Li2HfBr6 (R-3)

This crystal was modelled from Cu2HfBr6 (R-3; itself a constructed crystal) by replacing Cu by Li.

Method
r2SCAN: meta-GGA DFT (our DFT code), gave the structure
HSE06: hybrid DFT (Quantum ESPRESSO), at the r2SCAN geometry
PBEsol: plane-wave DFT (VASP), relaxed for itself

Computing times, on virtual CPUs of a shared AMD EPYC server
Method | k-points | One run
r2SCAN (our DFT code) | 5×5×5 | 45 s on 1 CPU
PBEsol (VASP) | 5×5×5 | not given
SCAN (GPAW) | 5×5×5 | not given
HSE06 (Quantum ESPRESSO) | 3×3×3 | not given
RS-DDH (VASP) | 3×3×3 | not given
One run is the wall time to compute the 9-atom cell from scratch, at fixed geometry with those k-points, plus any analysis of its bands, orbitals and charges, which differs between methods. One run of RS-DDH (VASP) leaves out the run for its permittivity.

An atom moved by 1.8 Å as the cell relaxed, so its bonds may not be those that it was built with. The HSE06 k-mesh misses a band edge, which was reached by a step of 0.11 eV along the r2SCAN bands. The formation energy's elemental references include the Br2 molecule.

Structure
data_Li2HfBr6
_symmetry_space_group_name_H-M 'R-3'
_symmetry_Int_Tables_number 148
_cell_length_a 6.711
_cell_length_b 6.711
_cell_length_c 19.41
_cell_angle_alpha 90
_cell_angle_beta 90
_cell_angle_gamma 120
loop_
_atom_site_label
_atom_site_fract_x
_atom_site_fract_y
_atom_site_fract_z
Li1 0 0 0.333
Br1 0.348 0.0137 0.2557
Hf1 0 0 0

Stability
At 0 K, r2SCAN finds no imaginary vibration at the zone centre.

Properties
Property | r2SCAN | HSE06 | PBEsol
Band gap (eV) | 3.72 | 4.05 | 3.23
Formation energy (eV/atom) | −1.811 | n/a | −1.644
Volume per atom (Å³) | 28.04 | n/a | 27.05
Mean static permittivity | 8.1 | n/a | 8.1
Bulk modulus (GPa) | n/a | n/a | 9
Harmonic-mean electron mass (m_e) | n/a | n/a | 1.944

In r2SCAN the gap is indirect; the valence edge is mainly Br p; the conduction edge is mainly Hf d. The hybrid RS-DDH in the program VASP disagrees on the band gap, giving 5.48 eV. The machine-learned potential SevenNet-0 has no result, as it relaxes the crystal to another structure.